Relaxed structures: R-3 CaSnO3(01-12) on Fd-3m Si(110)

2 cells of CaSnO3(01-12) on 3 of Si(110), with [2-1-10] along [001]; the film is strained by −1.3% and −3.9% in the plane and +2.7% along its normal. The learned potential PET-MAD placed the film on the substrate, for up to three pairs of terminations. DFT then relaxed up to 6 Å on each side of the interface, with the rest of the substrate held and the rest of the film rigid, and the same atoms of each slab alone.

The strained slab of R-3 CaSnO3(01-12) alone (20 Ca, 60 O and 20 Sn atoms), relaxed in r2SCAN+rVV10:
100
Lattice="0 5.431 0 -11.5209 0 0 0 0 33.6" pbc="T T F"
O -6.494 3.344 7.163
O -0.733 3.344 7.163
Ca -11.376 1.311 7.438
Ca -5.615 1.311 7.438
O -9.301 2.223 7.507
O -3.54 2.223 7.507
Sn -8.237 3.882 7.856
Sn -2.476 3.882 7.856
O -9.813 5.071 8.284
O -4.053 5.071 8.284
O -7.229 0.166 8.593
O -1.469 0.166 8.593
Sn -8.818 1.218 9.304
Sn -3.057 1.218 9.304
Ca -11.42 3.953 9.438
Ca -5.659 3.953 9.438
O -7.905 3.015 9.693
O -2.144 3.015 9.693
O -10.739 1.817 9.88
O -4.978 1.817 9.88
O -8.852 0.512 11.24
O -3.091 0.512 11.24
O -5.883 4.787 11.576
O -0.122 4.787 11.576
Ca -8.06 3.89 11.742
Ca -2.3 3.89 11.742
Sn -10.746 1.162 11.833
Sn -4.986 1.162 11.833
O -6.525 2.268 12.55
O -0.765 2.268 12.55
O -9.691 2.743 12.753
O -3.93 2.743 12.753
Sn -11.236 3.862 13.463
Sn -5.475 3.862 13.463
Ca -8.147 1.158 13.62
Ca -2.387 1.158 13.62
O -10.33 0.233 13.73
O -4.569 0.233 13.73
O -7.383 4.504 14.032
O -1.623 4.504 14.032
O -11.259 3.222 15.421
O -5.498 3.222 15.421
O -8.315 2.064 15.722
O -2.554 2.064 15.722
Ca -10.495 1.138 15.833
Ca -4.734 1.138 15.833
Sn -7.407 3.865 15.991
Sn -1.646 3.865 15.991
O -8.952 4.984 16.7
O -3.191 4.984 16.7
O -6.357 0.028 16.904
O -0.597 0.028 16.904
Sn -7.902 1.147 17.613
Sn -2.142 1.147 17.613
Ca -10.574 3.874 17.77
Ca -4.813 3.874 17.77
O -6.996 2.948 17.881
O -1.236 2.948 17.881
O -9.81 1.789 18.182
O -4.05 1.789 18.182
O -7.925 0.506 19.572
O -2.164 0.506 19.572
O -10.741 4.78 19.872
O -4.981 4.78 19.872
Ca -7.161 3.853 19.983
Ca -1.401 3.853 19.983
Sn -9.833 1.149 20.142
Sn -4.073 1.149 20.142
O -11.379 2.268 20.851
O -5.618 2.268 20.851
O -8.784 2.743 21.054
O -3.023 2.743 21.054
Sn -10.323 3.851 21.774
Sn -4.562 3.851 21.774
Ca -7.249 1.124 21.869
Ca -1.488 1.124 21.869
O -9.426 0.228 22.029
O -3.666 0.228 22.029
O -6.463 4.497 22.354
O -0.703 4.497 22.354
O -10.335 3.197 23.723
O -4.574 3.197 23.723
O -7.413 1.999 23.912
O -1.653 1.999 23.912
Ca -9.645 1.063 24.171
Ca -3.885 1.063 24.171
Sn -6.496 3.792 24.296
Sn -0.736 3.792 24.296
O -8.082 4.846 25.013
O -2.322 4.846 25.013
O -11.255 5.372 25.315
O -5.495 5.372 25.315
Sn -7.071 1.132 25.759
Sn -1.311 1.132 25.759
O -6.014 2.8 26.104
O -0.254 2.8 26.104
Ca -9.695 3.706 26.186
Ca -3.935 3.706 26.186
O -8.823 1.666 26.443
O -3.063 1.666 26.443
